Relaxed structures from a DFT study of Ca on Ga's site at the I1 stacking fault on (0001) in GaN (P63mc)

They can include metastable forms and reference structures, such as a clean host or a free molecule. Learned potentials proposed many of the starting structures, and made any amorphous part.

A guest at one site (CaGa107N108, charge -1), relaxed in r2SCAN:
216
Lattice="9.551 -5.5143 0 0 11.0286 0 -1.5918 0.9191 23.3344" pbc="T T T"
N 4.775 -2.757 1.94
N 7.96 -2.759 1.945
N -0.001 0.001 1.944
N 3.184 0.002 1.944
N 6.366 0 1.937
N 1.591 2.757 1.945
N 4.774 2.755 1.944
N 7.959 2.757 1.94
N 0.002 5.513 1.945
N 3.181 5.513 1.944
N 6.367 5.514 1.938
N 1.591 8.271 1.938
Ga 4.777 -0.92 2.584
Ga 7.957 -0.918 2.582
Ga 0.002 1.839 2.594
Ga 3.181 1.839 2.594
Ga 6.368 1.836 2.584
Ga 1.592 4.592 2.594
Ga 4.776 4.596 2.582
Ga 7.957 4.594 2.584
Ga 0 7.354 2.584
Ga 3.183 7.354 2.584
Ga 6.366 7.351 2.584
Ga 1.591 10.107 2.582
N 4.779 -0.921 4.527
N 7.954 -0.917 4.523
N 0.002 1.839 4.542
N 3.181 1.839 4.542
N 6.37 1.835 4.527
N 1.591 4.592 4.542
N 4.779 4.597 4.523
N 7.955 4.593 4.527
N 6.364 7.349 4.527
N 0 7.356 4.527
N 3.183 7.356 4.527
N 1.591 10.104 4.523
Ga 4.775 -2.758 5.179
Ga 7.951 -2.753 5.171
Ga 3.183 -0.009 5.171
Ga 6.366 0 5.182
Ga 1.591 2.757 5.214
Ga 4.782 2.761 5.171
Ga 7.959 2.757 5.18
Ga -0.008 5.518 5.171
Ga 3.19 5.518 5.171
Ga 6.368 5.514 5.182
Ga 1.591 8.27 5.182
Ga -0.001 11.02 5.171
N 4.775 -2.758 7.121
N 7.937 -2.747 7.104
N 3.185 -0.024 7.104
N 6.363 0.002 7.128
N 4.796 2.767 7.104
N 7.959 2.757 7.121
N -0.02 5.527 7.104
N 3.203 5.527 7.104
N 6.371 5.516 7.128
N 1.591 8.267 7.128
N -0.002 11.004 7.104
N 1.591 2.757 7.175
Ga 1.591 -0.919 7.772
Ga 4.777 -0.924 7.779
Ga 7.959 -0.92 7.772
Ga -0.045 1.812 7.759
Ga 3.227 1.812 7.759
Ga 6.372 1.839 7.779
Ga 1.591 4.646 7.759
Ga 4.775 4.595 7.772
Ga 7.957 4.59 7.779
Ga -0.004 7.356 7.779
Ga 3.187 7.356 7.779
Ga 6.362 7.353 7.779
N -0.23 1.705 9.636
N 3.413 1.705 9.637
N 1.591 4.86 9.637
N 4.809 -0.955 9.727
N 1.591 -0.91 9.725
N 7.967 -0.924 9.725
N 6.415 1.825 9.727
N 4.767 4.59 9.725
N 7.924 4.56 9.727
N 6.319 7.34 9.727
N -0.014 7.399 9.727
N 3.196 7.399 9.727
Ca 1.591 2.757 10.33
Ga 4.775 -2.758 10.377
Ga 7.917 -2.777 10.354
Ga 3.221 -0.027 10.354
Ga 6.375 -0.005 10.36
Ga 4.817 2.737 10.354
Ga 7.959 2.757 10.377
Ga 6.359 5.509 10.36
Ga -0.004 5.56 10.354
Ga 3.187 5.56 10.354
Ga 1.591 8.28 10.36
Ga -0.038 11.002 10.354
N 4.775 -2.758 12.337
N 7.955 -2.754 12.326
N 3.182 -0.006 12.326
N 6.365 0.001 12.325
N 4.779 2.76 12.326
N 7.959 2.757 12.337
N -0.006 5.516 12.326
N 3.188 5.516 12.326
N 6.369 5.515 12.325
N 1.591 8.269 12.325
N 0.001 11.023 12.326
N 1.591 2.757 12.578
Ga 7.964 -4.593 12.96
Ga 6.367 -1.837 12.965
Ga 1.591 0.912 13.004
Ga 4.77 0.922 12.96
Ga 7.957 0.918 12.965
Ga -0.006 3.679 13.003
Ga 3.189 3.679 13.003
Ga 6.367 3.678 12.965
Ga 1.591 6.427 12.96
Ga 4.776 6.432 12.965
Ga 0.001 9.189 12.965
Ga 3.182 9.189 12.965
N 7.96 -4.595 14.924
N 6.363 -1.837 14.925
N 4.774 0.919 14.924
N 7.956 0.921 14.925
N 6.371 3.677 14.925
N 1.591 6.431 14.924
N 4.778 6.435 14.925
N -0.001 9.186 14.925
N 3.184 9.186 14.925
N 1.591 0.891 14.965
N -0.024 3.69 14.965
N 3.207 3.69 14.965
Ga 1.591 2.757 15.527
Ga 4.775 -2.758 15.555
Ga 7.95 -2.758 15.569
Ga 3.188 -0.007 15.569
Ga 6.366 0 15.556
Ga 4.784 2.756 15.569
Ga 7.959 2.757 15.555
Ga -0.004 5.521 15.569
Ga 3.187 5.521 15.569
Ga 6.368 5.515 15.556
Ga 1.591 8.269 15.556
Ga -0.005 11.021 15.569
N 4.775 -2.758 17.514
N 7.954 -2.761 17.524
N 3.189 -0.003 17.524
N 6.368 -0.001 17.514
N 1.591 2.757 17.505
N 4.78 2.754 17.524
N 7.959 2.757 17.514
N 0 5.52 17.524
N 3.183 5.52 17.524
N 6.366 5.513 17.514
N 1.591 8.272 17.514
N -0.006 11.025 17.524
Ga 1.591 0.922 18.141
Ga 0.002 3.674 18.141
Ga 3.181 3.674 18.141
Ga 6.365 -1.838 18.151
Ga 4.778 0.917 18.154
Ga 7.958 0.92 18.151
Ga 6.369 3.676 18.15
Ga 1.591 6.436 18.153
Ga 4.776 6.434 18.151
Ga 7.956 6.432 18.153
Ga -0.001 9.188 18.151
Ga 3.184 9.188 18.15
N 6.366 -1.838 20.104
N 1.591 0.919 20.099
N 4.776 0.918 20.106
N 7.958 0.919 20.104
N 0 3.676 20.099
N 3.183 3.676 20.099
N 6.368 3.677 20.104
N 1.591 6.434 20.106
N 4.776 6.433 20.105
N 7.958 6.433 20.106
N 0 9.189 20.105
N 3.183 9.189 20.104
Ga 4.776 -2.757 20.74
Ga 7.96 -2.756 20.738
Ga 0.001 0 20.738
Ga 3.182 0 20.737
Ga 6.367 -0.001 20.742
Ga 1.591 2.757 20.735
Ga 4.774 2.758 20.737
Ga 7.959 2.756 20.74
Ga -0.001 5.513 20.738
Ga 3.183 5.513 20.738
Ga 6.368 5.514 20.741
Ga 1.592 8.271 20.741
N 4.776 -2.757 22.69
N 7.96 -2.757 22.689
N 0 0.001 22.689
N 3.182 0 22.688
N 6.368 -0.001 22.692
N 1.591 2.757 22.688
N 4.774 2.758 22.688
N 7.959 2.756 22.69
N -0.001 5.513 22.689
N 3.183 5.513 22.689
N 6.368 5.514 22.69
N 1.592 8.27 22.69
Ga 3.183 -1.838 23.328
Ga 6.368 -1.839 23.331
Ga -1.592 0.92 23.33
Ga 1.592 0.92 23.33
Ga 4.774 0.919 23.326
Ga 0 3.676 23.331
Ga 3.182 3.675 23.33
Ga 6.366 3.676 23.328
Ga -1.591 6.432 23.331
Ga 1.59 6.432 23.33
Ga 4.775 6.433 23.327
Ga 0 9.19 23.327

A guest at one site (CaGa107N108, charge -1), relaxed in r2SCAN:
216
Lattice="9.551 -5.5143 0 0 11.0286 0 -1.5918 0.9191 23.3344" pbc="T T T"
Ga 7.96 -2.758 -0.002
Ga 7.959 2.757 -0.001
Ga 0 5.514 -0.002
Ga 3.184 5.514 -0.001
Ga 6.368 5.514 -0.002
N 4.776 -2.757 1.945
N 7.96 -2.758 1.948
N 0 0 1.947
N 3.184 0 1.945
N 6.367 -0.001 1.945
N 1.592 2.757 1.947
N 4.775 2.757 1.944
N 7.959 2.757 1.948
N 0 5.514 1.948
N 3.183 5.514 1.948
N 6.368 5.514 1.948
N 1.592 8.272 1.944
Ga 6.368 -3.676 2.585
Ga 1.592 -0.919 2.586
Ga 4.775 -0.919 2.586
Ga 7.959 -0.92 2.585
Ga 0.001 1.838 2.587
Ga 3.184 1.837 2.586
Ga 6.366 1.838 2.584
Ga 1.592 4.595 2.588
Ga 4.775 4.594 2.585
Ga 7.96 4.595 2.588
Ga 0.001 7.353 2.585
Ga 3.183 7.354 2.584
N 6.369 -3.676 4.531
N 1.592 -0.919 4.534
N 4.776 -0.92 4.534
N 7.96 -0.92 4.531
N 0 1.838 4.534
N 3.184 1.838 4.534
N 6.366 1.838 4.53
N 1.592 4.596 4.535
N 4.775 4.593 4.531
N 7.959 4.595 4.535
N 0.001 7.354 4.531
N 3.183 7.354 4.53
Ga 7.96 -2.757 5.179
Ga 0 0 5.179
Ga 3.184 0 5.179
Ga 6.37 0.001 5.175
Ga 1.592 2.757 5.179
Ga 4.775 2.757 5.179
Ga 7.958 2.754 5.175
Ga -0.002 5.517 5.175
Ga 3.186 5.517 5.175
Ga 6.364 5.515 5.175
Ga 1.592 8.272 5.179
Ga 4.777 8.269 5.175
N 7.96 -2.757 7.124
N 3.187 -0.002 7.123
N 6.376 0.001 7.117
N 7.956 2.749 7.117
N 1.592 2.76 7.123
N 4.775 2.757 7.124
N -0.005 5.521 7.117
N 3.189 5.521 7.117
N 6.359 5.515 7.117
N 1.592 8.272 7.124
N 4.779 8.264 7.117
N -0.002 11.027 7.123
Ga 1.592 -0.918 7.774
Ga 4.788 -0.926 7.753
Ga 7.964 -0.92 7.774
Ga 0.001 1.837 7.774
Ga 3.183 1.837 7.774
Ga 6.365 1.835 7.774
Ga 1.592 4.609 7.753
Ga 4.772 4.595 7.774
Ga 7.947 4.588 7.753
Ga 6.37 7.349 7.774
Ga -0.001 7.356 7.774
Ga 3.186 7.356 7.774
N 1.592 -0.914 9.716
N 4.809 -0.939 9.68
N 7.972 -0.922 9.721
N 0.005 1.835 9.716
N 3.179 1.835 9.716
N 6.358 1.828 9.721
N 1.592 4.634 9.68
N 4.763 4.592 9.721
N 7.926 4.576 9.679
N 6.377 7.343 9.721
N -0.003 7.365 9.721
N 3.188 7.365 9.721
Ga 3.22 -0.021 10.345
Ga 1.592 2.799 10.345
Ga -0.036 11.007 10.345
Ga 4.789 -2.758 10.366
Ga 7.971 -2.764 10.372
Ga 6.375 -0.011 10.366
Ga 4.765 2.751 10.372
Ga 7.946 2.756 10.366
Ga 0.006 5.526 10.366
Ga 3.178 5.526 10.366
Ga 6.36 5.503 10.366
Ga 1.592 8.284 10.372
N 3.391 -0.12 12.229
N 1.592 2.996 12.229
N -0.207 10.909 12.229
N 7.97 -2.764 12.326
N 6.413 -0.017 12.316
N 7.922 2.726 12.316
N 4.765 2.75 12.325
N 6.322 5.497 12.316
N -0.008 5.562 12.316
N 3.192 5.562 12.316
N 4.813 8.241 12.316
N 1.592 8.284 12.326
Ga 3.226 -1.857 12.947
Ga 4.813 0.891 12.947
Ga 0.005 3.722 12.947
Ga 3.179 3.722 12.947
Ga 7.922 6.406 12.947
Ga -0.042 9.172 12.947
Ga 6.38 -1.846 12.96
Ca 1.592 0.919 12.983
Ga 7.959 0.919 12.966
Ga 6.355 3.669 12.96
Ga 1.592 6.448 12.96
Ga 4.776 6.433 12.966
N 3.189 -1.839 14.919
N 6.37 -1.84 14.921
N 4.779 0.914 14.919
N 7.959 0.919 14.925
N 0.003 3.681 14.919
N 3.181 3.681 14.919
N 6.365 3.674 14.921
N 1.592 6.436 14.921
N 4.776 6.433 14.925
N 7.956 6.428 14.919
N -0.005 9.19 14.919
N 1.592 0.919 15.21
Ga 7.966 -2.761 15.549
Ga 4.769 2.753 15.549
Ga 1.592 8.279 15.549
Ga 4.777 -2.758 15.556
Ga 3.195 -0.007 15.606
Ga 6.368 -0.002 15.556
Ga 1.592 2.769 15.605
Ga 7.958 2.757 15.556
Ga 0.001 5.515 15.556
Ga 3.183 5.515 15.556
Ga 6.367 5.513 15.556
Ga -0.011 11.022 15.606
N 7.962 -2.759 17.515
N 6.372 -0.002 17.516
N 4.773 2.756 17.515
N 7.956 2.754 17.516
N -0.001 5.518 17.516
N 3.185 5.518 17.516
N 6.363 5.513 17.516
N 1.592 8.274 17.515
N 4.779 8.268 17.516
N 3.211 -0.016 17.564
N 1.592 2.788 17.564
N -0.027 11.013 17.564
Ga 6.369 -1.84 18.146
Ga 1.592 0.919 18.117
Ga 7.959 0.919 18.147
Ga 6.366 3.675 18.146
Ga 1.592 6.435 18.146
Ga 4.776 6.433 18.147
Ga 4.786 0.92 18.163
Ga -0.006 3.684 18.163
Ga 3.19 3.684 18.163
Ga 7.949 6.434 18.163
Ga -0.004 9.181 18.163
Ga 3.188 9.181 18.163
N 7.953 -4.592 20.117
N 6.366 -1.838 20.105
N 1.592 0.919 20.096
N 4.782 0.922 20.117
N 7.959 0.919 20.106
N -0.006 3.679 20.117
N 3.19 3.679 20.117
N 6.369 3.677 20.105
N 1.592 6.432 20.105
N 4.776 6.433 20.106
N 0 9.183 20.117
N 3.184 9.183 20.117
Ga 4.777 -2.759 20.743
Ga 7.956 -2.756 20.746
Ga 0.003 0.002 20.732
Ga 3.181 0.001 20.732
Ga 6.37 -0.001 20.743
Ga 1.592 2.754 20.732
Ga 4.779 2.759 20.746
Ga 7.958 2.756 20.743
Ga 0 5.516 20.743
Ga 3.184 5.516 20.743
Ga 6.366 5.513 20.743
Ga 1.592 8.267 20.746
N 4.777 -2.758 22.696
N 7.959 -2.757 22.699
N 0 0 22.69
N 3.184 0 22.69
N 6.369 -0.001 22.696
N 1.592 2.757 22.69
N 4.777 2.758 22.698
N 7.958 2.756 22.696
N 0 5.516 22.696
N 3.183 5.516 22.696
N 6.366 5.513 22.696
N 1.592 8.27 22.698
Ga 3.184 -1.837 23.328
Ga -1.591 0.918 23.329
Ga 1.592 0.919 23.327
Ga 4.775 0.918 23.328
Ga 0.001 3.676 23.329
Ga 3.182 3.676 23.328
Ga 0 9.192 23.328

A guest at one site (CaGa107N108, charge -1), relaxed in r2SCAN:
216
Lattice="9.551 -5.5143 0 0 11.0286 0 -1.5918 0.9191 23.3344" pbc="T T T"
Ga 3.184 0.003 0.002
Ga 1.594 2.756 0.002
Ga 4.773 2.756 0.002
N 7.956 -2.754 1.934
N 3.184 0.003 1.949
N 6.372 -0.003 1.93
N 1.594 2.756 1.949
N 4.773 2.756 1.949
N 7.963 2.76 1.934
N -0.004 5.516 1.934
N 3.184 5.519 1.93
N 6.372 5.516 1.934
N 1.593 8.267 1.934
N 4.775 8.267 1.934
N -0.004 11.026 1.93
Ga 6.367 -3.676 2.587
Ga 4.783 -0.924 2.578
Ga 7.96 -0.92 2.59
Ga -0.008 1.834 2.578
Ga 3.184 1.838 2.621
Ga 6.375 1.834 2.578
Ga 1.592 4.604 2.578
Ga 4.776 4.604 2.578
Ga 7.958 4.595 2.59
Ga 0 7.352 2.587
Ga 3.184 7.353 2.59
Ga 1.584 10.105 2.578
N 6.367 -3.676 4.528
N 4.796 -0.933 4.511
N 7.962 -0.921 4.536
N -0.022 1.827 4.511
N 6.39 1.827 4.511
N 1.59 4.62 4.511
N 4.778 4.62 4.511
N 7.956 4.594 4.536
N 0 7.352 4.528
N 3.184 7.356 4.536
N 1.572 10.096 4.511
N 3.184 1.838 4.583
Ga 7.954 -2.758 5.186
Ga 3.184 -0.053 5.164
Ga 0.001 0.001 5.181
Ga 6.366 0.001 5.181
Ga 1.546 2.783 5.164
Ga 4.821 2.783 5.164
Ga 7.965 2.756 5.186
Ga -0.002 5.52 5.186
Ga 3.184 5.513 5.181
Ga 6.369 5.52 5.186
Ga 1.588 8.267 5.186
Ga 4.779 8.267 5.186
N 3.184 -0.269 7.041
N 1.359 2.892 7.041
N 5.009 2.892 7.041
N 7.91 -2.743 7.133
N 0.011 0.006 7.135
N 6.356 0.006 7.135
N 8.009 2.771 7.133
N 3.184 5.501 7.135
N -0.037 5.551 7.133
N 6.404 5.551 7.133
N 1.579 8.222 7.133
N 4.789 8.222 7.133
Ca 3.184 1.838 7.718
Ga 6.367 -3.676 7.787
Ga 4.775 -0.968 7.763
Ga 7.949 -0.913 7.767
Ga -0.043 1.863 7.763
Ga 6.41 1.863 7.763
Ga 1.549 4.62 7.763
Ga 4.819 4.62 7.763
Ga 7.969 4.601 7.767
Ga 3.184 7.341 7.767
Ga 0 7.352 7.787
Ga 1.592 10.06 7.763
N 6.367 -3.676 9.745
N 4.774 -0.925 9.733
N 7.956 -0.917 9.73
N -0.004 1.843 9.733
N 6.372 1.843 9.733
N 1.586 4.597 9.733
N 4.782 4.597 9.733
N 7.962 4.597 9.73
N 3.184 7.349 9.73
N 0 7.352 9.745
N 1.594 10.103 9.733
N 3.184 1.838 9.959
Ga 7.959 -2.753 10.368
Ga 0.006 0.004 10.357
Ga 3.184 -0.001 10.403
Ga 6.361 0.004 10.357
Ga 1.591 2.758 10.403
Ga 4.777 2.758 10.403
Ga 7.959 2.761 10.368
Ga -0.003 5.513 10.368
Ga 3.184 5.507 10.357
Ga 6.371 5.513 10.368
Ga 1.595 8.269 10.368
Ga 4.773 8.269 10.368
N 7.955 -2.752 12.33
N 0.004 0.002 12.324
N 6.364 0.002 12.324
N 7.964 2.762 12.331
N -0.006 5.516 12.33
N 3.184 5.51 12.324
N 6.374 5.516 12.33
N 1.594 8.265 12.33
N 4.774 8.265 12.331
N 3.184 -0.025 12.37
N 1.57 2.77 12.37
N 4.797 2.77 12.37
Ga 7.964 -4.591 12.961
Ga 6.362 -1.836 12.961
Ga 1.595 0.921 12.969
Ga 4.772 0.921 12.969
Ga 7.954 0.923 12.961
Ga -0.012 3.683 12.981
Ga 3.184 3.672 12.969
Ga 6.379 3.683 12.981
Ga 1.591 6.427 12.961
Ga 4.777 6.427 12.961
Ga 0.006 9.193 12.961
Ga 3.184 9.176 12.981
N 7.961 -4.593 14.92
N 6.365 -1.838 14.92
N 1.591 0.919 14.928
N 4.776 0.919 14.928
N 7.958 0.921 14.92
N -0.007 3.68 14.935
N 3.184 3.677 14.928
N 6.374 3.68 14.935
N 1.591 6.431 14.92
N 4.776 6.431 14.92
N 0.003 9.191 14.92
N 3.184 9.182 14.935
Ga 7.956 -2.757 15.558
Ga 0 0 15.556
Ga 3.184 -0.002 15.554
Ga 6.367 0 15.556
Ga 1.59 2.758 15.554
Ga 4.777 2.758 15.554
Ga 7.963 2.758 15.558
Ga -0.002 5.517 15.558
Ga 3.184 5.514 15.555
Ga 6.37 5.517 15.558
Ga 1.59 8.268 15.558
Ga 4.777 8.268 15.558
N 4.777 -2.758 17.511
N 7.958 -2.758 17.511
N -0.001 0 17.51
N 3.183 0 17.51
N 6.368 0 17.51
N 1.591 2.757 17.51
N 4.776 2.757 17.51
N 7.961 2.757 17.511
N 0 5.516 17.511
N 3.183 5.515 17.51
N 6.368 5.516 17.512
N 1.591 8.27 17.512
Ga 7.96 -4.595 18.148
Ga 3.184 -1.838 18.144
Ga 6.367 -1.838 18.147
Ga 1.592 0.919 18.145
Ga 4.775 0.919 18.145
Ga 7.959 0.919 18.147
Ga 0 3.676 18.145
Ga 3.183 3.676 18.145
Ga 6.367 3.676 18.144
Ga 1.592 6.433 18.148
Ga 4.775 6.433 18.147
Ga 0 9.191 18.147
N 7.96 -4.595 20.098
N 3.184 -1.838 20.095
N 6.368 -1.839 20.097
N 1.592 0.92 20.096
N 4.775 0.919 20.096
N 7.96 0.919 20.097
N 0 3.676 20.097
N 3.183 3.676 20.096
N 6.367 3.676 20.095
N 1.592 6.432 20.098
N 4.775 6.433 20.097
N 0 9.192 20.097
Ga 4.775 -2.757 20.735
Ga 7.96 -2.756 20.738
Ga 0.002 0.001 20.739
Ga 3.183 0 20.737
Ga 6.367 0 20.734
Ga 1.592 2.757 20.738
Ga 4.775 2.758 20.737
Ga 7.959 2.757 20.735
Ga 0 5.513 20.738
Ga 3.184 5.513 20.739
Ga 6.367 5.514 20.734
Ga 1.592 8.272 20.734
N 4.775 -2.757 22.681
N 7.961 -2.756 22.686
N 0.002 0 22.686
N 3.182 0 22.685
N 6.368 0 22.679
N 1.592 2.757 22.686
N 4.774 2.759 22.685
N 7.959 2.757 22.681
N -0.001 5.512 22.686
N 3.184 5.512 22.686
N 6.367 5.514 22.679
N 1.592 8.272 22.679
Ga 6.366 -1.837 23.326
Ga 4.777 0.918 23.324
Ga 7.957 0.919 23.326
Ga 6.369 3.678 23.326
Ga 1.592 6.435 23.324
Ga 4.777 6.434 23.326
Ga 7.958 6.432 23.324
Ga 0.001 9.189 23.326
Ga 3.183 9.189 23.326

A guest at one site (CaGa107N108, charge -1), relaxed in r2SCAN:
216
Lattice="9.551 -5.5143 0 0 11.0286 0 -1.5918 0.9191 23.3344" pbc="T T T"
Ga 7.958 -2.757 0
Ga 6.37 -0.002 0.003
Ga 7.961 2.757 0
Ga -0.001 5.515 0
Ga 3.184 5.517 0.003
Ga 6.369 5.515 0.001
Ga 9.549 5.513 0.003
Ga 1.592 8.27 0.001
Ga 4.776 8.269 0
N 3.184 0 1.949
N 1.592 2.757 1.949
N 4.776 2.757 1.949
N 7.959 -2.757 1.954
N 0 0 1.956
N 6.369 -0.001 1.956
N 7.961 2.758 1.954
N -0.001 5.514 1.954
N 3.184 5.515 1.956
N 6.369 5.514 1.955
N 1.592 8.27 1.955
N 4.776 8.27 1.954
Ga 6.368 -3.676 2.59
Ga 1.593 -0.919 2.588
Ga 4.774 -0.919 2.587
Ga 7.96 -0.92 2.592
Ga 0.001 1.839 2.588
Ga 3.184 1.838 2.586
Ga 6.367 1.839 2.587
Ga 1.592 4.594 2.588
Ga 4.776 4.594 2.588
Ga 7.96 4.595 2.591
Ga 0 7.352 2.59
Ga 3.184 7.352 2.591
N 6.369 -3.676 4.54
N 1.593 -0.918 4.539
N 4.775 -0.919 4.538
N 7.961 -0.92 4.542
N 0.001 1.838 4.54
N 3.184 1.838 4.538
N 6.367 1.838 4.538
N 1.592 4.594 4.54
N 4.775 4.594 4.539
N 7.96 4.595 4.541
N 0.001 7.351 4.54
N 3.184 7.352 4.541
Ga 4.776 -2.757 5.178
Ga 7.961 -2.758 5.182
Ga 0.001 0.001 5.181
Ga 3.184 0.001 5.18
Ga 6.368 0 5.177
Ga 1.593 2.757 5.18
Ga 4.775 2.756 5.18
Ga 7.959 2.757 5.178
Ga 0.002 5.513 5.182
Ga 3.183 5.513 5.181
Ga 6.367 5.513 5.178
Ga 1.592 8.272 5.178
N 4.776 -2.757 7.124
N 7.961 -2.759 7.13
N 0 0.001 7.129
N 3.185 0.001 7.129
N 6.369 -0.001 7.123
N 1.592 2.757 7.128
N 4.775 2.756 7.129
N 7.96 2.757 7.124
N 0.002 5.514 7.13
N 3.183 5.514 7.129
N 6.366 5.513 7.124
N 1.592 8.273 7.124
Ga 1.592 -0.919 7.772
Ga 4.779 -0.92 7.769
Ga 7.959 -0.919 7.772
Ga 0.003 1.839 7.778
Ga 3.182 1.839 7.777
Ga 6.37 1.836 7.769
Ga 1.592 4.592 7.778
Ga 4.776 4.595 7.772
Ga 7.957 4.594 7.768
Ga 6.366 7.35 7.769
Ga 0.001 7.355 7.769
Ga 3.183 7.355 7.768
N 1.592 -0.918 9.716
N 4.783 -0.921 9.711
N 7.96 -0.92 9.716
N 0.004 1.84 9.724
N 3.181 1.84 9.724
N 6.373 1.833 9.711
N 1.592 4.591 9.724
N 4.775 4.594 9.716
N 7.953 4.593 9.711
N 6.362 7.347 9.711
N 0.002 7.359 9.711
N 3.182 7.359 9.711
Ga 4.776 -2.757 10.362
Ga 7.953 -2.762 10.355
Ga 3.191 -0.004 10.355
Ga 6.371 -0.002 10.367
Ga 1.592 2.757 10.396
Ga 4.783 2.753 10.355
Ga 7.96 2.757 10.362
Ga 0.001 5.522 10.355
Ga 3.184 5.522 10.355
Ga 6.365 5.512 10.367
Ga 1.592 8.275 10.367
Ga -0.007 11.025 10.355
N 4.776 -2.757 12.306
N 7.938 -2.767 12.29
N 3.203 -0.014 12.29
N 6.37 -0.002 12.315
N 4.797 2.747 12.29
N 7.96 2.757 12.306
N -0.002 5.537 12.289
N 3.187 5.537 12.29
N 6.365 5.512 12.315
N 1.592 8.274 12.315
N -0.018 11.015 12.29
N 1.592 2.757 12.359
Ga 1.592 0.868 12.947
Ga -0.044 3.701 12.946
Ga 3.228 3.701 12.946
Ga 7.961 -4.595 12.96
Ga 6.362 -1.839 12.966
Ga 4.774 0.92 12.96
Ga 7.957 0.924 12.966
Ga 6.373 3.675 12.966
Ga 1.592 6.431 12.96
Ga 4.778 6.438 12.966
Ga -0.003 9.186 12.966
Ga 3.187 9.186 12.966
N 1.592 0.653 14.823
N -0.23 3.809 14.823
N 3.415 3.809 14.823
N 7.97 -4.589 14.915
N 6.319 -1.825 14.914
N 4.765 0.925 14.915
N 7.923 0.955 14.914
N 6.417 3.69 14.914
N 1.592 6.421 14.915
N 4.812 6.469 14.914
N -0.012 9.141 14.914
N 3.197 9.141 14.914
Ga 7.917 -2.733 15.543
Ga 3.184 -0.049 15.543
Ga 6.358 0.005 15.548
Ca 1.592 2.757 15.513
Ga 4.819 2.781 15.543
Ga -0.042 5.539 15.543
Ga 3.226 5.539 15.543
Ga 6.378 5.52 15.548
Ga 1.592 8.26 15.548
Ga 0 10.979 15.543
Ga 4.776 -2.757 15.566
Ga 7.96 2.757 15.566
N 4.776 -2.757 17.523
N 7.955 -2.754 17.513
N 3.184 -0.006 17.513
N 6.366 0.001 17.511
N 4.781 2.76 17.513
N 7.96 2.757 17.523
N -0.005 5.516 17.513
N 3.189 5.516 17.513
N 6.37 5.515 17.511
N 1.592 8.268 17.511
N 0.001 11.022 17.513
N 1.592 2.757 17.756
Ga 7.965 -4.592 18.142
Ga 6.367 -1.836 18.15
Ga 4.771 0.922 18.142
Ga 7.958 0.918 18.15
Ga 6.368 3.678 18.15
Ga 1.592 6.427 18.142
Ga 4.778 6.432 18.15
Ga 0.002 9.189 18.15
Ga 1.592 0.912 18.185
Ga -0.005 3.679 18.185
Ga 3.19 3.679 18.185
Ga 3.183 9.189 18.15
N 7.961 -4.595 20.107
N 6.364 -1.837 20.11
N 1.592 0.892 20.148
N 4.774 0.92 20.107
N 7.956 0.921 20.11
N -0.023 3.689 20.148
N 3.208 3.689 20.148
N 6.371 3.678 20.11
N 1.592 6.431 20.107
N 4.779 6.435 20.11
N 0 9.186 20.11
N 3.184 9.186 20.11
Ga 4.776 -2.758 20.74
Ga 6.366 0.001 20.74
Ga 1.592 2.757 20.712
Ga 7.96 2.757 20.74
Ga 6.37 5.515 20.74
Ga 1.592 8.269 20.74
Ga 7.952 -2.758 20.752
Ga 3.189 -0.007 20.752
Ga 4.784 2.756 20.752
Ga -0.003 5.521 20.752
Ga 3.188 5.521 20.752
Ga -0.004 11.022 20.752
N 4.776 -2.757 22.699
N 7.955 -2.76 22.708
N 3.189 -0.003 22.708
N 6.369 -0.001 22.698
N 1.592 2.757 22.689
N 4.781 2.754 22.708
N 7.96 2.757 22.699
N 0.001 5.52 22.708
N 3.184 5.52 22.708
N 6.367 5.514 22.699
N 1.592 8.272 22.699
N -0.005 11.025 22.708
Ga 1.592 0.922 23.325
Ga 0.003 3.674 23.325
Ga 3.181 3.674 23.325
